Relaxed structures: amorphous Ge5Te50S45

A learned potential made each cell by melting and quenching, and DFT then relaxed it at 0 K.

A cell of the glass, with its volume free (5 Ge, 45 S and 50 Te atoms), relaxed in r2SCAN+rVV10:
100
Lattice="14.6167 0 0 0 14.6167 0 0 0 14.6167" pbc="T T T"
Te 2.487 13.174 0.018
S 10.763 6.054 0.091
Ge 7.568 0.464 0.188
Te 8.617 3.98 0.247
Te 13.996 12.479 0.646
S 6.726 2.414 0.768
S 12.875 3.213 0.926
S 7.622 10.558 0.932
Te 3.577 0.869 1.094
Te 6.197 6.101 1.063
S 11.591 12.763 1.114
Te 10.744 8.423 1.288
Ge 6.707 12.553 1.45
S 3.663 11.569 1.627
Te 1.488 5.2 1.7
Te 2.204 8.114 1.749
S 8.439 13.895 1.904
Te 11.765 4.952 1.998
S 1.634 1.6 2.331
Te 13.921 6.911 2.287
Te 10.828 11.141 2.78
S 4.939 12.503 2.867
S 13.912 13.62 2.867
S 5.149 3.858 3.119
S 10.894 1.891 3.261
Te 1.369 14.306 3.835
S 7.547 1.511 4.094
S 12.76 1.81 4.104
S 2.71 8.607 4.084
S 8.427 5.183 4.169
Te 13.304 10.835 4.153
Te 3.617 5.262 4.334
S 13.307 3.732 4.55
Ge 6.907 3.602 4.563
S 7.721 11.309 4.75
S 5.929 7.803 4.876
S 10.246 9.028 4.887
Ge 9.593 1.459 5.014
S 12.239 8.722 5.057
S 3.867 1.418 5.171
S 1.05 8.764 5.21
Te 5.814 10.3 5.668
Te 2.306 3.125 5.833
S 10.285 14.097 5.757
Te 0.363 6.334 6.012
Te 7.688 6.646 5.999
S 6.192 3.738 6.679
Te 9.499 10.859 6.676
S 4.949 12.799 6.697
S 9.764 2.834 6.798
Te 0.169 1.086 6.868
Te 5.621 1.319 6.902
Te 1.17 12.864 7.062
Te 13.544 3.81 7.191
Te 13.309 11.776 7.472
S 4.168 6.521 7.836
Te 11.428 6.828 7.753
Ge 9.981 14.39 7.983
S 8.681 1.66 8.095
Te 7.428 9.363 8.069
Te 2.813 10.384 8.222
S 0.987 6.952 8.308
S 4.53 12.115 8.549
S 11.963 0.491 8.779
S 2.544 5.742 8.822
S 8.984 12.662 8.806
Te 3.366 1.558 8.85
Te 10.561 9.167 8.939
Te 4.737 8.438 9.289
S 0.558 1.506 9.363
Te 10.159 4.954 9.371
S 14.507 3.397 9.648
S 13.156 12.226 9.898
Te 5.749 4.456 10.199
Te 11.359 1.593 10.843
Te 13.766 10.081 10.801
Te 4.34 14.545 10.796
Te 13.171 6.447 10.876
Te 7.665 6.186 11.056
S 6.731 2.51 11.316
Te 1.857 10.402 11.414
Te 7.929 10.301 11.546
S 10.955 5.623 11.558
Te 5.264 10.871 11.738
S 2.159 4.239 12.195
S 5.206 1.652 12.329
Te 3.009 6.641 12.681
Te 12.73 0.115 12.76
Te 0.547 1.332 12.883
S 8.972 0.751 13.106
Te 13.96 7.445 13.318
Te 0.101 4.051 13.62
Te 7.17 7.661 13.565
Te 12.018 9.451 13.598
Te 4.539 9.029 13.85
Te 9.005 11.507 13.808
S 2.108 10.259 13.883
Te 4.278 4.67 14.136
S 10.149 2.072 14.164
S 5.936 13.642 14.251

A cell of the glass, with its volume free (5 Ge, 45 S and 50 Te atoms), relaxed in r2SCAN+rVV10:
100
Lattice="14.6413 0 0 0 14.6413 0 0 0 14.6413" pbc="T T T"
S 7.392 11.468 0.004
Te 9.599 10.783 0.059
Te 11.099 3.098 0.431
Te 13.228 0.747 0.583
S 3.473 6.114 0.839
Ge 1.179 6.283 0.814
Te 0.222 13.006 0.801
Te 0.134 9.74 1.261
Te 8.909 1.21 1.554
Te 4.976 10.222 1.797
Te 6.496 14.027 1.762
Te 6.445 7.153 2.1
S 3.201 3.297 2.251
Te 14.63 2.097 2.521
S 11.769 4.134 2.517
Te 3.204 0.995 2.787
Te 10.329 6.11 2.786
S 0.173 6.662 2.793
S 6.432 4.738 2.859
Te 10.11 10.732 2.922
Te 2.797 9.223 3.25
S 5.527 0.793 3.513
S 8.203 7.916 3.454
Te 11.849 12.748 3.477
Te 6.622 11.032 3.895
S 13.819 11.42 3.936
S 8.94 2.519 4.036
Te 8.34 4.754 4.318
Te 0.902 5.172 4.62
Te 3.886 6.974 4.679
Te 12.732 9.271 4.723
Te 13.824 0.962 4.92
S 0.887 13.881 5.32
Te 13.093 4.244 5.587
Te 4.325 11.148 5.596
Te 11.527 6.531 5.967
S 8.946 11.338 6.035
S 9.086 14.58 5.955
Te 2.897 0.327 6.108
S 14.604 8.713 6.165
Te 6.122 2.906 6.443
Te 7.073 7.847 6.616
Ge 8.427 1.805 7.006
S 10.241 3.147 7.085
S 2.442 4.025 7.07
Te 9.328 9.275 7.248
Te 3.541 7.784 7.268
Te 1.655 11.155 7.371
Ge 8.444 13.03 7.45
S 5.632 11.411 7.652
S 6.25 13.365 7.873
Ge 13.632 8.668 8.216
Te 1.641 2.219 8.316
S 12.381 6.788 8.293
Te 1.487 6.32 8.475
S 12.089 0.506 8.637
S 12.315 10.386 8.63
Te 2.973 13.219 8.589
Ge 10.576 2.083 9.026
Te 5.258 3.587 9.001
S 8.474 1.236 9.21
Te 14.01 12.239 9.184
Te 6.505 7.227 9.294
S 9.469 12.23 9.313
S 3.92 1.71 9.462
S 0.593 8.328 9.719
S 1.25 14.227 9.848
Te 8.686 5.725 9.934
S 0.85 3.598 10.513
Te 10.484 7.784 10.541
S 11.152 3.385 10.707
Te 12.305 13.901 10.748
S 8.565 12.853 11.011
S 6.793 11.751 11.125
S 5.319 13.152 11.274
S 14.428 2.337 11.593
Te 3.111 6.792 11.78
S 9.015 9.1 11.905
Te 7.626 2.799 12.105
S 4.788 5.214 12.156
Te 10.208 1.655 12.287
Te 13.343 10.717 12.294
Te 4.657 9.039 12.386
S 2.956 2.261 12.65
Te 13.438 5.894 12.834
S 3.013 10.64 12.817
Te 0.506 12.865 12.774
S 1.266 1.449 13.041
Te 4.401 13.056 13.522
Te 9.742 5.465 13.697
Te 8.164 7.834 13.916
S 7.562 4.127 14.061
S 9.114 14.362 14.117
S 0.24 4.601 14.289
S 11.89 6.841 14.308
S 1.115 8.221 14.304
S 10.687 13.12 14.364
S 5.546 0.484 14.469
Te 4.105 3.969 14.559
S 12.722 10.285 14.551

A cell of the glass, with its volume free (5 Ge, 45 S and 50 Te atoms), relaxed in r2SCAN+rVV10:
100
Lattice="14.7367 0 0 0 14.7367 0 0 0 14.7367" pbc="T T T"
Te 7.58 2.603 0.001
S 4.177 3.04 0.181
S 2.169 2.745 0.305
S 3.182 6.124 0.33
Te 2.652 8.462 0.386
S 4.721 12.011 0.397
Te 2.217 0.245 1.113
Te 11.908 5.033 1.052
S 13.426 8.767 1.246
Te 7.143 5.714 1.664
Te 9.78 8.383 1.72
Te 13.932 3.251 1.85
Te 0.333 11.516 1.926
S 8.91 2.514 2.019
Te 10.861 12.656 2.078
Te 12.32 0.9 2.342
S 12.151 7.966 2.539
Te 6.359 8.199 2.468
S 5.763 0.643 2.665
S 2.147 12.825 2.683
S 5.607 4.324 2.932
Te 0.77 6.693 3.038
S 1.682 1.543 3.142
Ge 7.423 1.881 3.575
S 3.07 6.12 3.573
S 6.964 11.831 3.791
Te 12.987 11.921 3.859
Ge 6.394 13.947 4.254
S 10.59 4.876 4.439
Te 0.059 4.427 4.529
S 6.587 3.69 4.618
Te 8.141 8.34 4.667
Te 1 14.591 4.811
S 8.173 0.335 5.017
Te 11.964 1.482 4.999
S 10.103 3.063 5.248
Te 13.87 9.295 5.334
S 4.292 9.723 5.417
S 3.271 6.693 5.499
S 0.556 11.15 5.6
Ge 5.69 11.448 5.61
S 4.82 13.496 5.781
Te 12.121 6.095 5.909
S 6.829 7.081 6.268
S 3.408 3.341 6.424
S 10.568 11.446 6.553
Te 0.383 1.593 6.852
Te 1.874 5.232 6.873
S 0.134 7.622 7.018
Ge 5.622 8.813 7.016
Te 10.183 7.758 7.198
S 6.784 10.693 7.424
S 2.637 1.991 7.734
S 7.429 2.806 7.673
Te 10.751 13.61 7.679
Te 12.029 9.901 7.841
S 12.231 3.239 8.199
Te 2.173 11.102 8.349
Te 14.259 12.258 8.534
S 8.665 4.104 8.706
S 5.772 2.541 8.824
S 4.402 8.039 8.772
S 4.834 6.05 8.88
Te 14.502 8.365 9.32
S 5.016 13.67 9.316
Te 11.141 1.612 9.504
S 9.265 13.116 9.509
Te 13.901 4.235 9.972
Te 6.406 0.638 10.217
Te 12.51 6.643 10.173
Te 8.158 8.886 10.156
S 9.314 3.076 10.349
Te 0.318 0.846 10.736
Te 6.519 5.724 10.667
Te 10.842 9.711 10.669
Te 2.625 10.898 10.976
Te 6.888 11.203 10.955
S 14.05 12.198 10.958
S 2.368 6.101 11.51
S 13.463 10.367 11.601
Te 2.85 1.087 11.658
Te 10.452 12.746 11.666
Te 4.059 13.213 11.701
S 5.616 7.22 12.333
Te 0.623 4.871 12.587
Te 9.441 6.023 12.938
Te 10.188 0.473 12.962
S 4.677 3.628 12.983
Ge 4.022 5.807 13.006
Te 13.629 1.308 13.072
Te 11.574 4.239 13.141
S 7.413 11.244 13.323
S 0.873 8.735 13.496
Te 10.315 8.541 13.74
Te 13.829 7.12 13.984
S 3.011 12.242 14.016
Te 7.647 14.718 13.998
S 5.829 10.461 14.395
Te 11.973 11.784 14.43
Te 14.239 13.708 14.609

A cell of the glass, with its volume free (5 Ge, 45 S and 50 Te atoms), relaxed in r2SCAN+rVV10:
100
Lattice="14.6383 0 0 0 14.6383 0 0 0 14.6383" pbc="T T T"
Te 6.324 7.693 0.412
Te 14.488 1.058 0.798
S 13.17 8.575 0.825
S 7.487 0.038 1.041
S 10.167 6.581 1.024
Te 7.565 10.053 1.123
Te 10.323 12.669 1.347
Te 9.705 0.804 1.452
S 1.778 7.481 1.689
Te 12.941 12.33 2.071
S 0.699 5.829 2.17
Te 0.318 9.411 2.217
S 4.424 14.024 2.183
S 12.707 1.364 2.439
S 4.044 3.241 2.353
Te 11.404 8.191 2.496
S 4.025 10.07 2.577
Te 2.184 13.336 2.59
S 2.188 3.053 3.206
Te 12.683 3.734 3.193
S 6.997 4.226 3.263
Te 9.49 3.756 3.453
Te 6.271 10.407 3.561
S 2.769 11.194 3.688
S 1.607 4.92 3.832
S 9.391 1.406 3.892
S 8.573 7.356 3.982
Te 5.705 14.033 4.263
Te 12.554 6.757 4.479
Ge 7.02 5.918 4.717
S 5.046 7.005 4.737
Te 12.731 13.017 4.716
S 9.164 11.45 4.839
Te 5.414 1.981 5.262
Te 14.195 2.901 5.499
Te 11.406 10.724 5.536
S 1.674 8.564 5.673
Te 9.856 7.806 6.111
Te 3.523 0.307 6.435
S 1.37 11.978 6.359
S 12.56 1.415 6.462
S 4.681 10.355 6.546
S 7.944 11.879 6.451
S 3.829 4.041 6.593
Ge 4.162 6.207 6.614
S 7.944 13.885 6.63
S 7.541 5.045 6.698
S 1.979 6.872 6.789
Ge 2.538 10.133 7.049
S 9.051 2.126 7.152
S 11.416 4.859 7.168
S 7.844 8.731 7.197
Ge 11.097 2.71 7.604
Te 13.749 4.851 7.825
S 0.91 13.067 8.047
Te 1.52 1.706 8.067
Ge 7.213 6.791 8.068
Te 4.791 12.143 8.322
S 13.543 13.113 8.326
Te 13.497 9.499 8.408
Te 9.506 14.501 8.491
S 5.037 6.904 8.591
Te 2.512 4.183 8.906
Te 11.273 8.199 9.036
S 5.616 1.232 9.123
S 2.281 9.805 9.238
Te 9.56 11.651 9.34
S 8.558 6.195 9.763
Te 0.825 7.75 9.771
S 11.232 2.304 9.858
Te 5.708 10.079 10.05
S 13.098 1.467 10.165
Te 7.471 2.105 10.411
Te 13.121 5.895 10.453
Te 13.71 11.731 10.541
Te 4.594 14.259 10.657
Te 2.024 0.766 11.241
Te 11.198 12.785 11.257
Te 0.818 4.589 11.374
Te 5.822 4.067 11.648
Te 7.34 11.598 11.589
Te 7.521 7.124 11.781
S 13.133 9.873 12.195
S 3.402 11.813 12.236
Te 13.806 2.164 12.376
Te 0.608 8.815 12.403
Te 9.445 8.995 12.516
S 3.841 6.389 12.803
S 9.66 1.035 13.03
Te 7.37 0.444 13.073
Te 9.778 3.652 13.203
S 1.875 12.569 13.348
Te 11.069 6.881 13.464
Te 4.283 8.84 13.488
S 2.325 14.569 13.568
S 13.114 0.065 13.759
Te 5.356 11.606 13.891
Te 7.216 3.9 14.077
S 2.781 5.375 14.232
Te 3.722 3.15 14.601

A cell of the glass, with its volume free (5 Ge, 45 S and 50 Te atoms), relaxed in r2SCAN+rVV10:
100
Lattice="14.6353 0 0 0 14.6353 0 0 0 14.6353" pbc="T T T"
S 3.011 6.536 0.128
S 3.897 8.448 0.103
Te 12.726 0.732 0.313
Te 9.913 12.697 0.295
S 7.779 14.067 0.297
Te 5.407 11.532 0.514
S 6.786 5.422 0.71
S 10.336 4.166 0.898
S 0.035 7.814 0.943
Te 12.621 6.452 1.106
S 0.338 3.572 1.255
Te 7.58 8.722 1.348
S 1.659 6.656 1.616
Te 14.475 12.192 1.581
Ge 3.99 14.588 1.807
S 13.326 2.622 1.91
S 3.616 12.385 1.886
S 1.879 0.477 2.318
S 9.765 9.68 2.26
S 6.303 10.365 2.505
Ge 1.88 2.689 2.678
S 3.817 3.69 2.734
S 9.413 11.597 2.662
Te 9.961 0.765 2.985
Te 9.203 3.443 2.968
Te 7.393 6.237 2.972
S 5.635 0.765 3.105
S 1.73 9.968 3.285
Te 11.655 6.72 3.729
Te 14.333 8.674 3.754
S 13.447 12.199 3.808
Te 3.288 8.338 4.08
S 13.184 4.878 4.47
Te 6.374 13.515 4.46
Te 13.586 14.507 4.518
S 0.951 2.813 4.75
S 11.302 0.397 4.987
Te 6.561 3.002 5.444
Te 3.815 4.122 5.429
S 2.767 13.158 5.496
S 2.595 1.962 5.649
Te 7.664 10.683 6.054
S 5.108 6.749 6.17
S 14.269 8.734 6.24
Te 8.066 7.055 6.3
Te 4.03 9.782 6.345
S 13.565 5.098 6.428
S 2.252 11.423 6.46
Te 10.392 11.188 6.593
Te 4.754 13.982 6.627
Te 0.788 6.678 6.822
Te 10.839 7.075 6.818
Te 7.925 4.386 7.301
Te 8.379 0.079 7.524
Te 13.453 11.698 7.572
S 2.995 4.482 7.878
Te 11.716 2.882 8.052
Ge 4.254 6.297 8.161
Te 7.064 9.654 8.582
S 0.638 0.142 8.8
S 2.951 8.008 8.931
Te 9.718 12.607 8.866
Te 10.891 5.384 9.071
Te 12.909 13.885 9.143
Te 9.434 1.909 9.27
Te 13.41 9.494 9.433
Te 2.347 13.231 9.352
Te 14.127 6.218 9.863
S 5.571 5.999 9.963
Te 5.442 11.341 10.011
Te 5.587 3.583 10.295
S 9.882 7.855 10.306
S 3.333 3.032 10.774
Te 2.099 6.693 10.809
Te 11.248 10.063 11.085
Te 13.994 2.003 11.189
S 6.69 0.827 11.507
S 3.025 14.104 11.563
Te 7.007 12.764 11.763
Ge 8.742 7.217 12.072
Te 1.454 9.392 12.127
Te 12.866 12.39 12.116
S 8.443 4.969 12.191
S 6.892 8.454 12.216
Te 10.648 14.088 12.267
S 8.348 1.473 12.435
Te 12.147 3.565 12.424
Te 13.628 5.902 12.64
S 3.284 12.386 12.668
S 2.905 3.404 12.817
S 3.766 8.96 12.772
Te 8.133 10.337 13.249
S 1.516 11.652 13.373
Te 0.375 0.716 13.511
Te 4.749 2.801 14.149
S 9.766 7.351 14.109
S 4.514 0.397 14.304
Ge 8.789 5.33 14.39
S 8.145 1.382 14.53
Te 12.72 10.842 14.56

A cell of the glass, with its volume free (5 Ge, 45 S and 50 Te atoms), relaxed in r2SCAN+rVV10:
100
Lattice="14.5557 0 0 0 14.5557 0 0 0 14.5557" pbc="T T T"
Ge 6.992 4.15 0.032
Te 1.613 8.388 0.008
Te 0.013 11.651 0.03
Ge 0.265 2.056 0.083
S 12.512 4.939 0.117
S 7.634 8.006 0.08
S 8.279 13.143 0.095
Ge 5.532 7.279 0.279
Ge 10.367 13.933 0.326
S 1.813 0.493 0.459
Ge 7.832 0.775 0.541
S 1.989 10.61 0.998
S 13.64 8.389 1.274
S 2.424 3.906 1.598
Te 9.953 4.534 1.559
S 13.629 2.467 1.942
S 10.432 6.913 1.86
Te 0.525 13.713 2.027
Te 4.85 1.449 2.244
S 7.523 4.447 2.171
S 4.926 7.158 2.446
Te 8.478 8.211 2.368
S 11.162 13.971 2.421
S 12.088 10.765 2.589
S 7.204 0.763 2.672
S 6.441 10.572 2.713
Te 4.38 9.454 2.843
S 10.693 12.129 3.204
Te 13.661 7.061 3.255
Te 0.79 3.399 3.425
S 1.362 7.326 3.9
S 10.33 3.796 4.038
Te 14.15 11.186 3.963
Te 3.626 12.931 3.986
S 4.051 0.754 4.386
Te 3.659 4.489 4.931
S 9.514 0.468 5.105
Te 7.336 11.214 5.14
S 12.497 1.696 5.396
Te 9.632 9.597 5.356
Te 14.331 0.107 5.454
Te 7.141 5.747 5.607
S 1.974 12.52 5.612
Te 7.849 2.125 5.671
Te 10.002 5.481 5.679
Te 4.161 7.076 5.881
Te 12.735 8.173 5.926
Te 12.423 11.749 6.241
S 12.748 5.833 6.265
S 10.999 0.736 6.476
Te 1.59 8.181 6.451
Te 5.5 10.103 6.868
Te 6.412 0.222 7.161
Te 1.396 1.598 7.301
Te 4.315 3.1 7.314
Te 0.668 5.383 7.757
Te 3.825 12.486 7.847
Te 8.863 8.151 7.925
Te 8.464 13.176 7.987
Te 14.536 11.21 8.064
Te 6.558 4.821 8.168
S 14.408 3.111 8.352
S 10.952 11.368 8.522
Te 8.979 3.215 8.808
Te 11.462 8.502 9.017
Te 3.207 8.588 8.958
S 11.88 6.106 9.648
Te 2.194 14.191 9.659
Te 11.54 1.728 9.889
Te 2.666 5.525 9.949
S 8.256 6.577 9.859
S 5.307 12.443 9.854
Te 12.704 12.026 10.023
Te 5.201 1.588 10.179
S 8.436 14.143 10.28
S 14.392 8.243 10.574
S 6.417 9.644 10.566
Te 1.596 10.027 10.75
S 2.089 3.189 10.874
S 10.297 14.34 10.935
Te 7.626 3.014 11.199
Te 6.338 7.313 11.197
S 10.966 5.974 11.456
Te 3.578 12.543 11.568
Te 9.77 10.441 11.77
S 3.757 2.672 11.868
Te 0.482 6.339 11.869
Te 12.147 3.253 12.197
Te 7.116 11.007 12.424
S 0.736 12.645 12.636
S 13.477 1.29 13.058
Te 4.125 8.75 13.25
Te 12.408 6.929 13.392
S 8.823 4.588 13.505
S 11.778 12.803 13.549
S 10.956 10.908 13.799
S 6.273 1.998 14.05
S 5.121 5.197 14.028
S 1.412 4.019 14.406
S 9.876 1.534 14.528
